Relaxed structures from a DFT study of I on Te's site at the coherent twin boundary on (111) in CdTe (F-43m)

They can include metastable forms and reference structures, such as a clean host or a free molecule. Learned potentials proposed many of the starting structures, and made any amorphous part.

A guest at one site (Cd120ITe119, charge +1), relaxed in r2SCAN:
240
Lattice="13.9106 -8.0313 0 0 16.0625 0 0 0 37.8799" pbc="T T T"
Te 6.957 -4.018 2.817
Te 11.59 -4.015 2.82
Te 0.001 -0.001 2.829
Te 4.638 -0.001 2.829
Te 9.276 0 2.817
Te 2.32 4.015 2.829
Te 6.96 4.017 2.82
Te 11.593 4.013 2.817
Te 0 8.032 2.817
Te 4.639 8.031 2.817
Te 9.273 8.031 2.817
Te 2.32 12.042 2.82
Cd 13.905 -5.351 3.747
Cd 6.962 -1.342 3.746
Cd 4.645 2.68 3.747
Cd 2.32 6.698 3.746
Cd 11.588 6.689 3.746
Cd 2.32 14.715 3.747
Cd 11.594 -1.337 3.752
Cd 9.277 2.675 3.752
Cd 6.956 6.694 3.752
Cd -0.001 10.707 3.752
Cd 4.64 10.706 3.752
Cd 9.273 10.707 3.752
Te 9.27 -5.353 6.602
Te 13.882 -5.338 6.614
Te 6.969 -1.346 6.598
Te 11.59 -1.336 6.602
Te 4.666 2.693 6.613
Te 9.279 2.678 6.602
Te 2.32 6.706 6.598
Te 6.96 6.695 6.602
Te 11.581 6.685 6.598
Te 0 10.703 6.602
Te 4.638 10.704 6.602
Te 2.319 14.691 6.613
Cd 2.318 1.338 7.303
Cd 4.664 -2.689 7.538
Cd 6.979 1.322 7.538
Cd 13.886 5.342 7.538
Cd 0.004 5.383 7.538
Cd 4.636 5.382 7.538
Cd 11.569 9.353 7.538
Cd 9.283 -2.682 7.559
Cd 11.593 1.338 7.552
Cd 9.267 5.349 7.559
Cd 2.319 9.379 7.559
Cd 6.956 9.37 7.551
Te 4.67 -2.679 10.392
Te 9.284 -2.683 10.407
I 2.319 1.338 10.411
Te 6.974 1.311 10.392
Te 11.593 1.338 10.4
Te 9.264 5.348 10.406
Te 0.015 5.383 10.393
Te 4.622 5.384 10.392
Te 13.878 5.353 10.393
Te 11.576 9.343 10.392
Te 2.319 9.382 10.406
Te 6.956 9.37 10.4
Cd 13.703 -5.233 11.443
Cd 6.981 -1.353 11.395
Cd 11.588 -1.328 11.367
Cd 9.286 2.675 11.367
Cd 13.904 2.668 11.366
Cd 4.851 2.802 11.445
Cd 2.318 6.724 11.395
Cd 6.96 6.703 11.367
Cd 11.565 6.679 11.395
Cd 4.645 10.7 11.367
Cd 9.263 10.707 11.367
Cd 2.318 14.477 11.445
Te 9.279 -5.359 14.198
Te 2.318 -1.326 14.227
Te 6.972 -1.347 14.214
Te 11.6 -1.34 14.198
Te 0.01 2.672 14.226
Te 4.626 2.672 14.227
Te 9.267 2.673 14.198
Te 13.909 2.686 14.198
Te 2.318 6.713 14.214
Te 6.948 6.691 14.198
Te 11.575 6.684 14.214
Te 4.638 10.717 14.198
Cd 11.583 -4.01 15.169
Cd 4.666 -0.016 15.171
Cd 9.289 0.001 15.166
Cd 13.902 0.014 15.166
Cd 6.964 4.022 15.17
Cd 11.585 4.003 15.166
Cd 2.318 4.05 15.171
Cd 4.645 8.045 15.166
Cd 9.258 8.033 15.167
Cd 13.881 8.015 15.171
Cd 2.318 12.037 15.17
Cd 6.962 12.034 15.166
Te 13.909 -8.031 17.994
Te 6.957 -4.017 17.993
Te 11.593 -4.016 17.994
Te 4.637 0 17.994
Te 9.276 0 17.993
Te 13.909 0.004 17.993
Te 2.318 4.018 17.994
Te 6.952 4.015 17.994
Te 11.589 4.014 17.993
Te 4.637 8.036 17.993
Te 9.269 8.031 17.994
Te 2.317 12.05 17.994
Cd 4.639 -2.679 18.948
Cd 9.274 -2.677 18.948
Cd 13.909 -2.672 18.948
Cd 2.317 1.34 18.946
Cd 6.959 1.338 18.948
Cd 4.637 5.36 18.948
Cd 9.272 5.355 18.948
Cd 13.906 5.352 18.948
Cd 2.317 9.371 18.948
Cd 11.587 9.369 18.948
Cd 11.591 1.339 18.953
Cd 6.954 9.371 18.953
Te 11.591 -6.693 21.777
Te 4.636 -2.676 21.777
Te 9.274 -2.677 21.777
Te 2.317 1.339 21.775
Te 6.954 1.339 21.777
Te 11.591 1.339 21.782
Te 0 5.355 21.777
Te 4.635 5.355 21.777
Te 9.272 5.354 21.778
Te 2.317 9.372 21.778
Te 6.954 9.37 21.782
Te -0.001 13.386 21.777
Cd 9.273 -5.354 22.729
Cd 2.318 -1.338 22.727
Cd 6.955 -1.339 22.727
Cd 11.591 -1.339 22.729
Cd -0.001 2.677 22.727
Cd 4.636 2.678 22.726
Cd 9.272 2.678 22.729
Cd 2.317 6.694 22.727
Cd 6.954 6.693 22.729
Cd 11.59 6.693 22.727
Cd -0.001 10.709 22.729
Cd 4.635 10.709 22.729
Te 9.274 -5.354 25.562
Te 2.318 -1.338 25.56
Te 6.955 -1.339 25.56
Te 11.592 -1.339 25.562
Te 0 2.677 25.56
Te 4.636 2.677 25.56
Te 9.272 2.677 25.562
Te 2.318 6.693 25.56
Te 6.954 6.692 25.562
Te 11.591 6.693 25.561
Te -0.001 10.709 25.562
Te 4.636 10.709 25.562
Cd 6.955 -4.016 26.511
Cd 11.592 -4.016 26.511
Cd -0.001 0 26.511
Cd 4.636 0 26.511
Cd 9.273 -0.001 26.511
Cd 2.318 4.016 26.511
Cd 6.954 4.015 26.511
Cd 11.591 4.016 26.511
Cd 0 8.032 26.511
Cd 4.636 8.032 26.511
Cd 9.273 8.031 26.511
Cd 2.318 12.048 26.511
Te 6.956 -4.016 29.353
Te 11.593 -4.017 29.353
Te 0 -0.001 29.353
Te 4.637 -0.001 29.353
Te 9.274 -0.001 29.353
Te 2.318 4.015 29.353
Te 6.954 4.014 29.353
Te 11.591 4.015 29.353
Te 0 8.031 29.353
Te 4.636 8.031 29.353
Te 9.273 8.03 29.353
Te 2.318 12.048 29.353
Cd 9.275 -5.355 30.295
Cd 2.318 -1.338 30.296
Cd 6.955 -1.339 30.295
Cd 11.593 -1.34 30.295
Cd 0.001 2.676 30.296
Cd 4.636 2.676 30.296
Cd 9.273 2.676 30.295
Cd 2.318 6.692 30.296
Cd 6.954 6.691 30.295
Cd 11.592 6.692 30.296
Cd 0 10.709 30.295
Cd 4.637 10.709 30.295
Te 9.276 -5.356 33.135
Te 2.319 -1.338 33.137
Te 6.956 -1.34 33.136
Te 11.594 -1.34 33.135
Te 0.001 2.676 33.137
Te 4.636 2.676 33.137
Te 9.273 2.675 33.135
Te 2.319 6.693 33.136
Te 6.954 6.691 33.135
Te 11.592 6.691 33.136
Te 0 10.709 33.135
Te 4.637 10.709 33.135
Cd 11.594 -6.694 34.074
Cd 4.637 -2.677 34.074
Cd 9.275 -2.678 34.071
Cd 2.319 1.338 34.077
Cd 6.955 1.337 34.074
Cd 11.593 1.338 34.069
Cd 0.002 5.353 34.074
Cd 4.636 5.353 34.074
Cd 9.273 5.353 34.072
Cd 2.319 9.37 34.072
Cd 6.956 9.369 34.069
Cd 0 13.386 34.074
Te 11.594 -6.695 36.92
Te 4.638 -2.676 36.92
Te 9.276 -2.679 36.917
Te 2.319 1.338 36.923
Te 6.955 1.336 36.92
Te 11.593 1.338 36.914
Te 0.003 5.353 36.92
Te 4.636 5.353 36.92
Te 9.273 5.352 36.917
Te 2.319 9.37 36.917
Te 6.956 9.369 36.914
Te 0 13.386 36.92
Cd 6.957 -4.018 37.848
Cd 11.594 -4.017 37.85
Cd 9.276 -0.001 37.848
Cd 6.955 4.014 37.85
Cd 11.592 4.014 37.848
Cd 0 8.032 37.848
Cd 4.638 8.031 37.848
Cd 9.273 8.03 37.848
Cd 2.319 12.047 37.85
Cd 0.001 -0.001 37.857
Cd 4.637 -0.001 37.857
Cd 2.319 4.014 37.857

A guest at one site (Cd120ITe119, charge +1), relaxed in r2SCAN:
240
Lattice="13.9106 -8.0313 0 0 16.0625 0 0 0 37.8799" pbc="T T T"
Te 6.957 -4.018 2.817
Te 11.589 -4.016 2.817
Te 4.637 -0.033 2.825
Te 9.29 -0.009 2.811
Te 2.29 4.032 2.825
Te 6.984 4.032 2.825
Te 11.595 4.016 2.817
Te -0.001 8.034 2.817
Te 9.275 8.034 2.817
Te 13.895 8.022 2.811
Te 4.637 8.05 2.811
Te 2.317 12.045 2.817
Cd 4.637 2.677 3.509
Cd 13.889 -5.377 3.747
Cd 6.986 -1.346 3.747
Cd 9.296 2.655 3.747
Cd 2.327 6.723 3.747
Cd 6.947 6.723 3.747
Cd 2.288 14.716 3.747
Cd 9.274 -5.354 3.763
Cd 11.606 -1.346 3.77
Cd 11.579 6.685 3.77
Cd 0 10.708 3.763
Cd 4.637 10.724 3.771
Te 9.274 -5.354 6.605
Te 13.893 -5.329 6.596
Te 6.942 -1.366 6.596
Te 11.585 -1.334 6.612
I 4.637 2.677 6.617
Te 9.291 2.703 6.596
Te 2.288 6.695 6.596
Te 6.986 6.695 6.596
Te 11.599 6.697 6.612
Te 0 10.709 6.605
Te 4.637 10.7 6.612
Te 2.332 14.696 6.596
Cd 9.278 -2.686 7.574
Cd 13.887 -2.663 7.606
Cd 11.603 1.34 7.574
Cd 13.906 5.345 7.574
Cd 9.298 5.368 7.606
Cd 2.312 9.379 7.574
Cd 6.962 9.379 7.574
Cd 11.582 9.371 7.574
Cd 4.637 13.358 7.606
Cd 2.107 1.216 7.653
Cd 7.168 1.216 7.654
Cd 4.637 5.6 7.654
Te 11.591 -6.693 10.41
Te 4.637 -2.679 10.431
Te 9.275 -2.678 10.41
Te 2.315 1.337 10.442
Te 6.959 1.337 10.442
Te 11.594 1.338 10.41
Te -0.001 5.355 10.431
Te 4.637 5.358 10.442
Te 9.275 5.355 10.431
Te 2.319 9.372 10.41
Te 6.955 9.372 10.41
Te -0.001 13.385 10.411
Cd 9.274 -5.354 11.373
Cd 13.89 -5.35 11.389
Cd 6.962 -1.358 11.389
Cd 11.586 -1.335 11.379
Cd 4.637 2.677 11.382
Cd 9.294 2.681 11.389
Cd 2.305 6.708 11.389
Cd 6.969 6.709 11.389
Cd 11.599 6.697 11.379
Cd 0 10.708 11.373
Cd 4.637 10.701 11.379
Cd 2.312 14.705 11.389
Te 9.274 -5.354 14.201
Te 13.909 -5.356 14.212
Te 2.316 -1.339 14.212
Te 6.958 -1.339 14.212
Te 11.593 -1.338 14.206
Te 4.637 2.677 14.202
Te 9.276 2.675 14.212
Te 2.319 6.695 14.212
Te 6.955 6.695 14.212
Te 11.592 6.693 14.206
Te 0 10.709 14.201
Te 4.637 10.709 14.206
Cd 11.589 -4.015 15.161
Cd 4.637 -0.003 15.16
Cd 9.278 -0.002 15.166
Cd 13.908 0.003 15.161
Cd 2.316 4.017 15.16
Cd 6.958 4.017 15.16
Cd 11.596 4.017 15.161
Cd 4.637 8.036 15.166
Cd 9.276 8.034 15.161
Cd 13.907 8.029 15.166
Cd 2.317 12.043 15.161
Cd 6.957 12.043 15.161
Te 6.956 -4.016 17.991
Te 11.592 -4.016 17.991
Te -0.001 0 17.995
Te 4.637 0.001 17.99
Te 9.274 0 17.995
Te 2.319 4.015 17.989
Te 6.954 4.015 17.99
Te 11.593 4.016 17.991
Te 0 8.032 17.991
Te 4.637 8.032 17.995
Te 9.274 8.032 17.991
Te 2.318 12.047 17.991
Cd 11.591 -6.692 18.943
Cd 4.637 -2.677 18.94
Cd 9.274 -2.678 18.943
Cd 2.318 1.339 18.942
Cd 6.955 1.339 18.942
Cd 11.593 1.339 18.943
Cd 0 5.354 18.94
Cd 4.637 5.354 18.942
Cd 9.274 5.354 18.94
Cd 2.318 9.371 18.943
Cd 6.956 9.371 18.943
Cd 0 13.385 18.943
Te 11.592 -6.692 21.776
Te 4.637 -2.677 21.773
Te 9.274 -2.677 21.776
Te 2.319 1.339 21.775
Te 6.955 1.339 21.775
Te 11.592 1.339 21.776
Te 0 5.354 21.773
Te 4.637 5.354 21.775
Te 9.273 5.354 21.773
Te 2.318 9.37 21.776
Te 6.955 9.37 21.776
Te 0 13.385 21.776
Cd 9.274 -5.354 22.722
Cd 2.319 -1.338 22.72
Cd 6.955 -1.338 22.72
Cd 11.593 -1.339 22.72
Cd 0 2.677 22.72
Cd 4.637 2.677 22.721
Cd 9.273 2.677 22.72
Cd 2.318 6.693 22.72
Cd 6.955 6.693 22.72
Cd 11.592 6.692 22.72
Cd 0 10.708 22.722
Cd 4.637 10.709 22.72
Te 9.274 -5.354 25.559
Te 2.319 -1.338 25.557
Te 6.955 -1.338 25.557
Te 11.592 -1.339 25.557
Te 0 2.677 25.557
Te 4.637 2.677 25.558
Te 9.273 2.677 25.557
Te 2.319 6.692 25.557
Te 6.955 6.692 25.557
Te 11.592 6.693 25.557
Te 0 10.708 25.559
Te 4.637 10.709 25.557
Cd 6.955 -4.015 26.503
Cd 11.593 -4.016 26.503
Cd 0 0 26.503
Cd 4.637 0 26.504
Cd 9.274 0 26.503
Cd 2.318 4.015 26.504
Cd 6.955 4.016 26.504
Cd 11.591 4.016 26.503
Cd 0 8.031 26.503
Cd 4.637 8.031 26.503
Cd 9.273 8.031 26.503
Cd 2.319 12.047 26.503
Te 6.955 -4.014 29.349
Te 11.593 -4.016 29.349
Te 0 0 29.349
Te 9.274 0 29.349
Te 11.591 4.015 29.349
Te 0.001 8.031 29.349
Te 4.637 8.032 29.349
Te 9.273 8.031 29.349
Te 2.319 12.048 29.349
Te 4.637 0.001 29.35
Te 2.319 4.015 29.35
Te 6.955 4.015 29.35
Cd 9.274 -5.354 30.285
Cd 2.318 -1.338 30.288
Cd 6.956 -1.337 30.288
Cd 11.593 -1.339 30.286
Cd 0.001 2.677 30.288
Cd 4.637 2.677 30.289
Cd 9.273 2.677 30.288
Cd 2.32 6.693 30.288
Cd 6.955 6.692 30.288
Cd 11.592 6.693 30.286
Cd 0 10.708 30.285
Cd 4.637 10.709 30.286
Te 9.274 -5.354 33.129
Te 2.318 -1.337 33.133
Te 6.956 -1.337 33.133
Te 11.593 -1.339 33.131
Te 0.001 2.676 33.133
Te 4.637 2.677 33.135
Te 9.273 2.676 33.133
Te 2.32 6.692 33.133
Te 6.954 6.692 33.133
Te 11.592 6.693 33.131
Te 0 10.708 33.129
Te 4.637 10.709 33.131
Cd 11.591 -6.693 34.063
Cd 4.637 -2.677 34.063
Cd 9.274 -2.678 34.063
Cd 2.319 1.339 34.069
Cd 6.955 1.339 34.069
Cd 11.593 1.339 34.063
Cd 0.001 5.354 34.063
Cd 4.637 5.354 34.069
Cd 9.274 5.354 34.063
Cd 2.318 9.371 34.063
Cd 6.956 9.371 34.063
Cd 0 13.385 34.063
Te 11.591 -6.692 36.912
Te 9.274 -2.679 36.912
Te 13.907 -2.675 36.913
Te 2.319 1.339 36.921
Te 6.955 1.339 36.921
Te 11.594 1.34 36.912
Te 4.637 5.354 36.921
Te 9.277 5.356 36.913
Te 2.317 9.371 36.912
Te 6.957 9.371 36.912
Te 0 13.384 36.912
Te 4.637 13.382 36.913
Cd 6.957 -4.016 37.847
Cd 11.591 -4.016 37.847
Cd 4.637 -0.008 37.84
Cd 9.278 -0.002 37.838
Cd 2.312 4.02 37.84
Cd 6.962 4.02 37.84
Cd 11.594 4.015 37.847
Cd 0 8.033 37.847
Cd 4.637 8.036 37.838
Cd 9.274 8.033 37.847
Cd 13.906 8.029 37.838
Cd 2.317 12.046 37.847

A guest at one site (Cd120ITe119, charge +1), relaxed in r2SCAN:
240
Lattice="13.9106 -8.0313 0 0 16.0625 0 0 0 37.8799" pbc="T T T"
Te 6.955 -4.015 2.824
Te 11.592 -4.016 2.824
Te 0 0 2.823
Te 4.637 0.002 2.828
Te 9.273 0 2.823
Te 2.32 4.015 2.828
Te 6.954 4.015 2.828
Te 11.592 4.016 2.824
Te 0 8.032 2.824
Te 4.637 8.031 2.823
Te 9.273 8.032 2.824
Te 2.318 12.047 2.824
Cd 9.274 -5.354 3.757
Cd 2.317 -1.339 3.756
Cd 6.956 -1.339 3.756
Cd 11.592 -1.338 3.755
Cd -0.001 2.677 3.757
Cd 4.637 2.677 3.765
Cd 9.274 2.677 3.756
Cd 2.319 6.694 3.756
Cd 6.955 6.694 3.756
Cd 11.593 6.693 3.755
Cd 0 10.709 3.757
Cd 4.637 10.708 3.755
Te 9.274 -5.354 6.605
Te 13.908 -5.354 6.606
Te 6.957 -1.341 6.606
Te 11.589 -1.337 6.603
Te 4.637 2.677 6.621
Te 9.276 2.677 6.606
Te 2.317 6.695 6.606
Te 6.957 6.695 6.606
Te 11.595 6.694 6.603
Te 0 10.709 6.605
Te 4.637 10.705 6.603
Te 2.317 14.722 6.606
Cd 9.276 -2.679 7.544
Cd 13.907 -2.675 7.533
Cd 2.311 1.335 7.537
Cd 6.963 1.334 7.536
Cd 11.595 1.338 7.544
Cd 4.637 5.363 7.537
Cd 9.277 5.356 7.533
Cd 13.909 5.352 7.544
Cd 2.318 9.373 7.544
Cd 6.956 9.373 7.544
Cd 11.589 9.369 7.544
Cd 4.637 13.382 7.533
Te 9.275 -2.68 10.4
Te 13.895 -2.668 10.392
Te 2.288 1.321 10.406
Te 6.985 1.321 10.406
Te 11.595 1.338 10.4
Te 4.637 5.389 10.406
Te 9.289 5.363 10.391
Te 13.909 5.351 10.399
Te 2.317 9.372 10.399
Te 6.957 9.372 10.4
Te 11.589 9.369 10.4
Te 4.637 13.368 10.391
Cd 4.636 2.677 11.082
Cd 9.274 -5.355 11.346
Cd 13.888 -5.332 11.33
Cd 6.946 -1.369 11.33
Cd 9.295 2.7 11.33
Cd 2.287 6.7 11.33
Cd 6.986 6.7 11.33
Cd 0 10.708 11.346
Cd 2.327 14.693 11.33
Cd 11.58 -1.332 11.352
Cd 11.604 6.699 11.352
Cd 4.637 10.694 11.352
Te 9.274 -5.355 14.188
Te 13.894 -5.378 14.178
Te 6.984 -1.342 14.178
Te 11.601 -1.344 14.193
I 4.637 2.677 14.193
Te 9.291 2.653 14.178
Te 2.33 6.719 14.178
Te 6.944 6.719 14.178
Te 11.584 6.687 14.193
Te 0 10.708 14.188
Te 4.637 10.718 14.193
Te 2.29 14.72 14.178
Cd 11.582 -4.017 15.153
Cd 4.637 -0.242 15.233
Cd 9.298 -0.014 15.176
Cd 13.906 0.01 15.153
Cd 11.603 4.014 15.153
Cd 2.11 4.136 15.233
Cd 7.165 4.136 15.234
Cd 9.279 8.041 15.153
Cd 13.887 8.017 15.176
Cd 4.637 8.058 15.176
Cd 2.312 12.037 15.153
Cd 6.962 12.037 15.153
Te 6.957 -4.009 17.985
Te 11.599 -4.021 17.985
Te 4.637 0.012 18.016
Te 9.29 -0.01 17.997
Te 2.33 4.008 18.015
Te 6.944 4.008 18.016
Te 11.587 4.01 17.985
Te 0.007 8.028 17.985
Te 4.637 8.049 17.997
Te 9.267 8.028 17.985
Te 13.895 8.021 17.997
Te 2.318 12.053 17.985
Cd 9.281 -2.691 18.952
Cd 13.903 -2.673 18.956
Cd 2.288 1.32 18.959
Cd 6.987 1.32 18.959
Cd 11.607 1.338 18.952
Cd 13.905 5.341 18.951
Cd 4.637 5.389 18.959
Cd 9.282 5.358 18.956
Cd 2.311 9.381 18.952
Cd 6.964 9.381 18.952
Cd 11.578 9.37 18.951
Cd 4.637 13.375 18.956
Te 4.638 -2.676 21.781
Te 9.277 -2.68 21.779
Te 2.318 1.337 21.782
Te 6.957 1.337 21.782
Te 11.596 1.337 21.779
Te 0.002 5.352 21.781
Te 4.638 5.355 21.782
Te 9.273 5.352 21.781
Te 13.909 5.351 21.779
Te 2.318 9.372 21.779
Te 6.957 9.372 21.779
Te 11.59 9.368 21.779
Cd 9.274 -5.355 22.738
Cd 13.906 -5.356 22.734
Cd 6.959 -1.343 22.734
Cd 11.593 -1.34 22.734
Cd 4.637 2.676 22.732
Cd 9.279 2.675 22.734
Cd 2.318 6.697 22.734
Cd 6.957 6.697 22.734
Cd 11.593 6.692 22.734
Cd 0.001 10.707 22.737
Cd 4.637 10.708 22.734
Cd 2.316 14.719 22.734
Te 9.274 -5.355 25.566
Te 2.318 -1.339 25.563
Te 6.956 -1.339 25.563
Te 11.593 -1.34 25.563
Te 0 2.676 25.563
Te 4.637 2.676 25.561
Te 9.275 2.676 25.563
Te 2.319 6.693 25.563
Te 6.956 6.693 25.563
Te 11.592 6.692 25.563
Te 0.001 10.708 25.566
Te 4.637 10.708 25.563
Cd 6.955 -4.016 26.519
Cd 11.593 -4.016 26.519
Cd 0 -0.001 26.518
Cd 4.637 -0.001 26.516
Cd 9.275 -0.001 26.518
Cd 2.319 4.015 26.516
Cd 6.956 4.015 26.516
Cd 11.592 4.015 26.519
Cd 0 8.03 26.519
Cd 4.637 8.032 26.518
Cd 9.274 8.03 26.519
Cd 2.319 12.046 26.519
Te 6.956 -4.016 29.357
Te 11.593 -4.016 29.357
Te 0 0 29.356
Te 4.637 0 29.355
Te 9.275 0 29.356
Te 2.319 4.015 29.355
Te 6.956 4.015 29.355
Te 11.592 4.016 29.357
Te 0.001 8.031 29.357
Te 4.637 8.031 29.356
Te 9.274 8.031 29.357
Te 2.319 12.047 29.357
Cd 9.274 -5.354 30.302
Cd 2.319 -1.338 30.303
Cd 6.956 -1.338 30.302
Cd 11.593 -1.339 30.303
Cd 0.001 2.677 30.303
Cd 4.637 2.677 30.301
Cd 9.274 2.677 30.302
Cd 2.319 6.692 30.303
Cd 6.956 6.692 30.303
Cd 11.593 6.693 30.303
Cd 0.001 10.708 30.302
Cd 4.637 10.708 30.303
Te 9.274 -5.354 33.139
Te 2.319 -1.338 33.139
Te 6.956 -1.338 33.139
Te 11.593 -1.339 33.14
Te 0.001 2.677 33.139
Te 4.637 2.677 33.138
Te 9.274 2.677 33.139
Te 2.319 6.693 33.139
Te 6.955 6.693 33.139
Te 11.592 6.693 33.14
Te 0 10.708 33.139
Te 4.637 10.709 33.14
Cd 11.592 -6.693 34.08
Cd 4.637 -2.676 34.081
Cd 9.274 -2.677 34.08
Cd 2.319 1.339 34.081
Cd 6.955 1.339 34.081
Cd 11.593 1.339 34.08
Cd 0.001 5.354 34.081
Cd 4.637 5.354 34.081
Cd 9.274 5.354 34.081
Cd 2.319 9.37 34.08
Cd 6.956 9.37 34.08
Cd 0 13.386 34.08
Te 11.592 -6.693 36.921
Te 4.637 -2.675 36.923
Te 9.274 -2.677 36.921
Te 2.319 1.339 36.922
Te 6.955 1.339 36.922
Te 11.593 1.339 36.921
Te 0.001 5.354 36.923
Te 4.637 5.354 36.922
Te 9.273 5.354 36.923
Te 2.318 9.37 36.921
Te 6.955 9.37 36.921
Te 0 13.386 36.921
Cd 6.955 -4.015 37.858
Cd 11.593 -4.016 37.858
Cd 0 0 37.857
Cd 4.637 0.001 37.862
Cd 9.274 0 37.857
Cd 2.319 4.015 37.862
Cd 6.954 4.015 37.862
Cd 11.592 4.016 37.858
Cd 0 8.031 37.858
Cd 4.637 8.031 37.857
Cd 9.274 8.031 37.858
Cd 2.319 12.048 37.858
